Relaxed structures: amorphous Hf54Al26Sc20 oxide

A learned potential made each cell by melting and quenching, and DFT then relaxed it at 0 K.

A cell of the glass, with its volume free (Al9Hf19O62Sc7), relaxed in r2SCAN+rVV10:
97
Lattice="10.4093 0 0 0 10.4093 0 0 0 10.4093" pbc="T T T"
Hf 3.968 9.245 0.03
Sc 3.501 3.944 0.107
O 2.449 0.395 0.227
O 2.297 8.156 0.232
Al 8.934 2.664 0.262
O 9.571 4.627 0.33
Hf 9.511 6.687 0.316
O 5.533 7.845 0.357
Sc 0.472 9.479 0.417
O 4.688 2.328 0.669
O 8.998 8.657 0.656
O 7.266 2.614 0.807
O 6.532 10.27 0.822
O 6.254 5.282 0.852
Al 0.726 4.004 0.99
O 2.21 2.964 1.263
O 10.101 2.647 1.645
Hf 3.263 1.318 1.939
Hf 4.93 6.532 1.89
O 0.349 7.657 1.857
Hf 5.955 3.548 1.961
O 4.076 4.689 2.043
O 3.985 9.844 2
O 1.386 5.103 2.209
O 0.466 10.322 2.26
Al 6.956 9.844 2.458
Al 1.581 6.724 2.667
O 3.226 7.327 2.745
Al 0.176 1.542 2.879
O 5.904 8.412 2.959
O 4.419 2.591 3.154
O 8.402 9.036 3.423
O 1.881 1.809 3.508
Sc 2.555 3.896 3.462
O 6.85 0.677 3.696
O 6.857 3.35 3.728
Hf 0.106 8.915 3.695
O 5.569 6.038 3.783
O 8.259 5.799 3.861
Hf 3.935 8.951 3.884
O 0.834 7.069 4.244
Hf 7.208 7.378 4.236
O 4.159 0.447 4.342
O 9.607 1.301 4.288
O 2.019 9.487 4.362
O 0.706 3.975 4.572
Hf 5.498 2.011 4.792
Al 7.282 4.629 4.912
O 2.941 5.32 4.981
Hf 8.092 0.04 5.289
Hf 2.42 0.876 5.462
O 4.661 8.069 5.601
O 10.072 9.367 5.632
Hf 0.968 5.638 5.734
Sc 9.995 2.752 5.78
O 5.546 3.985 5.765
Hf 4.672 6.014 5.753
O 6.801 6.183 5.898
O 7.505 8.572 5.874
O 3.715 2.411 5.96
O 6.12 0.542 6.103
O 8.242 3.785 6.157
O 9.741 6.714 6.564
O 8.717 1.265 6.703
O 1.001 1.507 6.74
O 3.232 10.26 6.956
O 0.583 4.244 7.147
O 1.859 6.993 7.137
Al 4.475 3.47 7.291
Hf 0.305 8.415 7.313
Hf 7.951 7.069 7.403
Hf 5.227 9.618 7.41
O 4.381 5.353 7.695
Al 7.475 3.578 7.774
O 6.203 7.898 8.104
O 8.934 8.851 8.119
O 5.88 2.855 8.215
O 7.144 5.243 8.199
Hf 9.677 0.945 8.432
O 6.839 0.013 8.545
O 3.122 3.035 8.494
Al 1.395 3.608 8.497
Sc 2.445 0.928 8.632
O 3.857 8.164 8.648
O 0.846 9.925 8.653
O 8.545 2.721 8.884
O 4.463 0.298 9.088
Hf 2.429 6.806 9.135
O 0.726 2.192 9.23
Hf 5.776 6.27 9.325
O 0.35 7.218 9.304
O 7.869 6.945 9.642
Sc 6.203 1.442 9.793
O 1.666 4.78 9.821
Sc 7.499 9.034 9.844
O 9.215 0.719 10.323
O 3.951 5.92 10.251

A cell of the glass, with its volume free (Al9Hf19O62Sc7), relaxed in r2SCAN+rVV10:
97
Lattice="10.3818 0 0 0 10.3818 0 0 0 10.3818" pbc="T T T"
O 9.573 2.498 0.364
O 4.749 4.58 0.482
O 0.818 0.356 0.572
O 8.067 8.384 0.722
O 9.857 5.507 0.778
O 1.013 7.803 0.849
O 1.921 2.519 0.92
O 7.147 3.854 0.871
O 2.233 5.497 0.868
O 6.513 6.485 1.124
Hf 9.944 9.202 1.097
Hf 7.803 1.901 1.228
Hf 2.784 0.546 1.338
O 4.194 9.347 1.316
Hf 6.124 8.436 1.602
Al 0.359 1.876 1.671
Sc 3.336 3.611 1.7
Al 6.034 4.949 1.822
Hf 2.903 7.644 1.873
O 4.26 1.788 1.99
O 9.284 0.749 2.319
O 6.782 10.352 2.305
Sc 0.734 5.203 2.352
O 2.143 9.311 2.647
O 10.134 3.221 2.832
O 4.841 7.355 2.857
O 1.597 1.202 3.04
O 4.75 4.429 3.035
O 7.114 2.551 3.136
O 9.678 8.731 3.051
O 2.138 3.961 3.332
O 2.07 6.473 3.299
Sc 5.387 1.042 3.464
O 6.991 5.165 3.576
O 9.612 5.852 3.745
O 7.314 8.017 3.69
Hf 8.268 10.107 3.788
Hf 8.771 4.021 4.026
Al 9.017 7.448 4.051
Al 2.26 10.169 4.213
Al 5.992 3.75 4.274
Sc 1.201 2.55 4.504
O 4.047 10.256 4.488
Hf 3.07 5.257 4.623
Hf 5.835 6.841 4.68
O 5.058 2.376 4.913
O 6.681 0.263 5.063
O 9.237 0.791 5.217
O 3.842 7.069 5.21
O 1.828 8.858 5.376
O 1.508 0.861 5.512
O 7.534 3.327 5.468
O 10.222 3.701 5.493
O 5.064 4.86 5.504
O 9.221 8.367 5.577
O 2.559 3.552 5.905
O 1.752 5.844 6.09
O 5.836 8.151 6.239
O 7.367 6.18 6.286
Hf 4.937 9.976 6.326
Hf 0.266 9.901 6.369
Hf 7.726 1.401 6.567
Hf 4.441 3.126 6.712
Hf 2.574 7.588 6.75
O 3.813 1.263 7.129
Hf 0.957 4.289 7.192
Sc 7.84 4.363 7.242
Hf 9.218 7.262 7.397
O 0.681 8.09 7.402
O 9.619 5.323 7.509
O 6.36 0.249 7.599
O 6.332 2.896 7.558
Al 6.199 6.847 7.61
O 8.916 0.043 7.689
O 8.955 2.629 7.811
O 3.729 9.04 7.752
O 4.465 6.485 7.929
O 1.051 0.207 8.11
Al 2.51 1.177 8.312
O 7.491 7.911 8.308
O 1.387 2.641 8.357
O 4.049 3.772 8.586
O 1.647 5.655 8.736
O 6.901 5.336 8.788
Hf 10.046 1.448 9.046
Hf 7.354 9.808 9.167
O 9.705 7.254 9.364
Hf 3.56 5.582 9.498
Sc 5.961 3.406 9.552
Al 4.036 9.123 9.598
O 3.29 0.388 9.708
O 5.757 8.936 9.931
O 6.651 1.483 10.042
O 8.88 0.151 10.203
Al 0.698 6.378 10.153
O 3.441 7.531 10.175
Sc 8.138 6.291 10.347

A cell of the glass, with its volume free (Al9Hf19O62Sc7), relaxed in r2SCAN+rVV10:
97
Lattice="10.5989 0 0 0 10.5989 0 0 0 10.5989" pbc="T T T"
O 9.938 7.718 0.032
O 7.753 2.983 0.297
O 6.57 5.596 0.315
Hf 9.415 4.079 0.433
O 3.424 4.856 0.433
Hf 7.859 7.087 0.411
O 3.084 10.013 0.369
Al 6.706 1.605 0.457
Hf 4.859 6.456 0.639
O 2.27 2.292 0.696
O 4.97 1.689 0.751
O 6.052 8.141 0.838
Sc 9.21 10.224 0.877
O 7.235 0.2 1.341
Al 0.847 1.48 1.368
O 0.899 9.018 1.402
Hf 3.728 3.122 1.559
O 3.321 7.509 1.559
O 10.58 3.149 1.747
O 8.951 5.853 1.907
O 8.507 8.569 1.886
O 0.97 5.94 2.219
Hf 10.414 7.533 2.176
O 9.965 0.754 2.256
Hf 2.742 9.469 2.312
O 4.744 5.416 2.51
Hf 6.57 9.263 2.576
O 1.778 0.616 2.812
O 2.535 4.037 2.96
Hf 2.827 6.173 3.028
O 4.602 9.827 2.97
Sc 0.457 4.262 3.374
O 6.696 7.384 3.414
O 4.25 2.229 3.516
O 2.098 8.128 3.717
Al 5.543 6.133 3.933
Hf 8.287 6.127 4.126
O 9.92 7.513 4.092
Hf 0.083 0.799 4.155
O 6.693 10.334 4.275
O 4.094 6.878 4.516
Sc 4.811 0.514 4.613
O 9.531 4.646 4.568
O 6.7 5.094 4.648
O 0.911 2.641 4.672
O 9.316 9.943 4.71
O 9.004 1.858 4.782
Hf 2.917 3.12 4.787
O 1.81 5.26 4.92
Al 2.876 7.945 5.36
O 1.028 10.38 5.632
Hf 7.903 0.492 5.749
O 3.302 1.403 5.862
O 8.353 7.08 5.932
Hf 9.922 8.498 5.95
O 6.065 1.292 6.149
Sc 9.446 3.327 6.109
O 1.21 7.791 6.093
O 3.84 9.281 6.097
O 4.093 3.943 6.159
Hf 1.376 5.876 6.782
O 3.259 6.773 6.876
O 8.265 9.531 7.024
O 0.309 4.194 7.136
Hf 2.15 0.226 7.212
Sc 4.821 2.33 7.223
O 8.126 4.328 7.298
O 8.807 1.64 7.416
O 5.937 6.724 7.397
Sc 4.562 5.196 7.67
Hf 7.941 6.272 7.708
O 10.113 6.753 7.695
Hf 4.483 8.161 7.792
O 1.064 1.775 8.039
O 5.738 3.742 8.309
O 2.475 4.648 8.304
O 0.465 9.91 8.252
O 3.625 1.309 8.451
O 3.023 9.423 8.599
Al 7.564 9.546 8.645
Sc 7.634 2.862 8.666
Al 0.867 3.477 8.653
O 5.732 9.516 8.703
Al 10.132 0.935 8.814
O 7.746 7.848 9.117
O 6.361 1.297 9.311
O 4.093 6.657 9.334
Al 10.432 6.493 9.44
O 9.886 2.803 9.466
O 1.538 7.175 9.457
O 8.685 10.572 9.543
O 8.824 5.593 9.677
Hf 4.526 0.271 9.773
Al 2.43 5.643 9.797
Hf 1.403 9.199 9.942
O 0.66 4.886 9.979
O 0.383 0.47 10.494

A cell of the glass, with its volume free (Al9Hf19O62Sc7), relaxed in r2SCAN+rVV10:
97
Lattice="10.4885 0 0 0 10.4885 0 0 0 10.4885" pbc="T T T"
O 3.811 8.884 0.019
O 0.913 9.22 0.015
Hf 7.9 0.225 0.298
O 1.101 1.755 0.274
O 1.539 4.525 0.341
Hf 2.544 10.332 0.316
O 6.401 1.73 0.365
O 8.9 4.876 0.499
O 3.741 1.439 0.623
Hf 7.711 6.917 0.74
O 9.593 7.681 0.74
O 4.018 3.924 0.939
O 7.09 8.965 0.884
Hf 10.441 3.4 0.976
O 8.796 1.921 1.133
Sc 7.393 3.516 1.059
O 3.835 6.426 1.216
O 6.445 5.418 1.535
Hf 0.278 8.834 2.015
O 9.233 10.159 1.972
Hf 5.126 1.504 2.097
Sc 3.566 8.207 2.118
Hf 2.573 5.116 2.187
O 2.095 9.764 2.208
O 4.842 9.971 2.177
O 1.573 3.263 2.499
O 1.55 7.131 2.489
O 6.299 3.135 2.732
O 9.427 3.371 2.805
O 7.698 7.421 2.83
O 6.985 0.631 2.903
Hf 6.448 9.112 3.01
Hf 8.927 1.335 3.136
Al 5.846 4.809 3.071
O 4.192 4.815 3.517
O 4.95 7.809 3.557
O 3.912 1.771 3.653
O 0.175 0.884 3.929
Sc 1.817 1.977 4.045
O 10.261 8.376 3.967
O 1.967 5.442 4.169
O 9.755 5.735 4.165
Al 0.797 6.794 4.22
Al 8.185 6.538 4.255
Al 9.843 3.999 4.378
O 6.904 5.272 4.435
O 6.095 9.691 5.014
O 8.46 3.075 5.107
Al 3.441 5.044 5.126
O 0.736 3.317 5.164
O 3.319 9.828 5.179
Sc 4.732 0.965 5.306
Sc 4.588 8.302 5.549
O 8.289 7.532 5.678
O 8.599 0.166 5.852
O 3.826 6.548 5.89
O 0.967 7.416 5.929
Hf 9.92 8.965 5.914
O 4.665 3.829 6.014
Hf 6.696 3.947 6.034
O 2.942 1.746 6.216
O 6.508 1.702 6.176
Al 8.534 1.881 6.433
O 2.354 4.623 6.66
Al 0.684 3.6 6.93
Hf 6.863 10.035 6.974
O 10.151 2.037 7.101
Hf 2.684 10.281 7.062
Al 3.335 3.2 7.212
O 7.244 5.446 7.219
O 0.656 9.953 7.244
O 4.829 0.034 7.288
O 6.142 8.13 7.348
O 10.038 4.836 7.379
Hf 2.262 6.612 7.391
Al 7.701 7.176 7.404
O 3.248 8.41 7.538
O 7.728 3.017 7.689
O 8.725 8.739 7.658
O 1.73 2.991 8.301
O 4.278 3.112 8.722
O 0.9 7.107 8.698
O 7.056 0.389 8.797
Hf 0.296 1.27 8.831
Hf 8.671 4.604 8.77
O 3.819 6.164 8.828
O 2.348 0.631 8.899
Sc 6.132 2.217 8.868
Sc 4.709 8.054 8.949
O 8.478 6.734 9.082
Hf 10.025 8.295 9.314
O 9.746 2.985 9.512
O 9.455 10.435 9.56
O 6.618 4.102 9.726
O 6.078 6.992 9.993
Hf 2.731 2.935 10.167
Hf 4.947 5.354 10.295

A cell of the glass, with its volume free (Al9Hf19O62Sc7), relaxed in r2SCAN+rVV10:
97
Lattice="10.3371 0 0 0 10.3371 0 0 0 10.3371" pbc="T T T"
Sc 0.169 0.426 0.006
O 6.522 1.743 0.136
Hf 10.193 4.946 0.207
O 4.995 9.608 0.236
O 2.347 7.792 0.465
O 8.447 4.071 0.696
O 6.686 6.708 0.831
Al 6.151 8.393 0.941
O 3.491 1.494 0.984
Hf 4.914 3.235 1.047
Al 3.563 6.597 1.101
Hf 3.247 9.726 1.291
O 9.156 0.793 1.408
O 9.593 6.411 1.437
Sc 0.47 7.973 1.739
Hf 7.229 0.643 1.798
O 3.651 4.93 1.784
O 1 4.366 1.889
O 1.26 10.183 1.933
Sc 1.702 2.481 1.989
O 4.573 7.804 1.954
Hf 7.78 5.525 2.169
O 6.187 4.252 2.26
O 6.653 9.207 2.441
O 5.568 1.808 2.62
O 2.046 7.216 2.917
O 9.553 8.743 3.071
Sc 2.256 5.203 3.247
O 3.96 10.043 3.22
O 0.261 2.24 3.323
Hf 10.059 0.328 3.469
O 8.473 4.128 3.479
O 7.766 6.841 3.637
O 7.986 1.037 3.67
O 3.09 2.681 3.729
Sc 6.762 3.042 3.847
Hf 5.332 8.471 3.857
Al 4.277 1.306 4.043
Sc 2.21 8.371 4.712
O 1.226 10.012 4.731
O 1.225 4.289 4.79
Hf 8.788 7.972 4.834
Hf 9.669 3.419 4.864
O 5.473 6.813 4.937
O 5.765 4.23 5.065
O 6.839 9.053 5.145
O 5.745 1.452 5.209
O 2.942 6.014 5.175
O 0.401 7.345 5.173
O 4.118 8.864 5.49
O 9.243 10.043 5.498
Al 4.594 5.439 5.649
O 3.382 1.06 5.684
O 7.967 2.63 5.683
Hf 7.478 0.622 5.925
O 0.384 1.994 5.912
Hf 2.341 2.745 5.861
O 9.615 4.969 6.253
Hf 1.142 5.831 6.254
O 8.057 7.077 6.572
Sc 5.948 3.137 6.711
O 3.973 3.813 6.713
Hf 6.023 7.736 6.813
Hf 0.513 0.18 6.862
Al 3.819 10.126 6.891
O 2.22 9.429 7.222
O 1.656 4.136 7.313
O 4.898 6.04 7.324
Al 8.51 5.586 7.467
O 10.301 8.519 7.616
O 7.402 9.52 7.586
O 7.275 4.38 7.77
O 2.154 6.665 7.839
O 4.943 9.065 7.846
O 6.956 1.68 7.861
O 1.858 1.761 7.883
O 4.318 0.993 8.296
O 9.731 0.527 8.512
Hf 3.346 4.964 8.467
Al 1 3.155 8.706
O 6.818 7.179 8.676
Hf 8.652 8.312 8.816
O 9.638 3.522 8.886
O 9.32 6.262 8.926
Hf 1.618 8.328 8.851
Hf 6.053 0.099 8.951
Hf 7.702 3.127 9.34
Al 2.977 1.538 9.418
O 3.718 3.266 9.559
O 1.596 4.77 9.603
Al 6.015 5.998 9.67
O 2.253 10.145 9.76
O 6.057 4.253 9.927
O 4.269 6.231 9.853
O 10.272 8.642 10.157
O 1.209 2.209 10.295
O 7.435 9.358 10.276

A cell of the glass, with its volume free (Al9Hf19O62Sc7), relaxed in r2SCAN+rVV10:
97
Lattice="10.4775 0 0 0 10.4775 0 0 0 10.4775" pbc="T T T"
O 4.757 1.939 0.114
O 10.364 6.203 0.212
O 6.158 7.138 0.242
O 1.38 1.254 0.67
Sc 3.78 3.728 0.668
Al 9.715 4.666 0.799
O 3.397 9.778 0.767
Hf 9.85 8.451 0.858
O 8.007 4.814 1.046
O 3.542 5.869 1.16
Hf 5.11 0.305 1.274
O 5.582 4.504 1.329
O 9.168 10.327 1.583
Sc 10.148 1.87 1.679
Al 6.843 7.668 1.808
O 1.115 8.698 1.89
Hf 2.092 0.029 2.24
O 0.017 3.879 2.166
O 8.553 7.579 2.186
O 6.377 1.462 2.349
O 6.326 9.318 2.255
Sc 6.911 3.475 2.378
O 2.875 3.548 2.511
O 3.81 0.904 2.857
Hf 4.524 5.67 2.873
O 8.66 2.077 2.991
O 3.879 7.866 3.117
Hf 7.812 0.164 3.156
O 0.34 6.349 3.232
O 6.26 6.741 3.182
O 0.878 1.326 3.253
Hf 1.236 4.508 3.616
Hf 1.921 7.613 3.572
O 7.944 4.481 3.745
O 5.259 3.883 3.773
O 2.77 5.754 3.851
Sc 8.83 6.266 3.914
Hf 3.85 2.572 4.103
O 1.922 9.632 4.14
Sc 5.382 8.306 4.349
O 9.364 10.022 4.392
O 7.067 9.362 4.798
Hf 8.64 2.989 4.884
Hf 0.61 0.361 5.074
O 7.315 1.427 5.081
O 2.251 3.458 5.086
O 10.106 4.735 5.117
O 10.329 2.193 5.588
O 4.9 6.779 5.633
O 1.937 7.471 5.61
O 9.594 7.478 5.56
O 4.489 1.464 5.659
Al 8.612 8.997 5.726
O 7.635 6.086 5.872
O 4.727 9.328 6.093
Hf 6.168 0.408 6.357
O 1.927 1.163 6.37
Al 1.288 2.916 6.473
Al 6.066 5.795 6.553
O 8.254 3.597 6.743
Al 0.603 8.02 6.664
O 10.115 9.592 6.73
O 5.281 4.29 6.798
Hf 9.264 5.473 6.86
Hf 3.594 7.816 6.881
Al 3.462 1.35 7.262
O 7.511 9.175 7.295
O 1.977 8.812 7.602
O 2.833 3.036 7.714
O 0.374 3.886 7.781
O 0.143 6.716 7.787
O 5.084 1.099 7.949
Al 3.963 4.401 7.863
O 3.087 5.975 7.965
O 7.624 1.112 8.136
O 6.217 6.539 8.244
O 10.204 1.38 8.52
Hf 8.745 2.851 8.534
Sc 9.229 10.09 8.521
O 2.61 0.766 8.808
O 8.48 5.018 8.784
O 4.35 8.446 8.789
Hf 6.543 8.465 9.009
Hf 1.217 5.793 9.228
Al 6.086 1.476 9.325
Hf 1.331 2.265 9.384
O 4.707 4.665 9.47
Hf 2.31 9.374 9.523
O 7.003 3 9.663
O 8.374 8.579 9.823
O 0.313 9.418 9.754
Hf 6.755 5.031 9.93
Sc 4.108 6.663 9.93
O 2.195 7.342 9.946
O 2.018 4.083 10.054
O 6.187 10.266 10.05
O 9.895 3.113 10.335
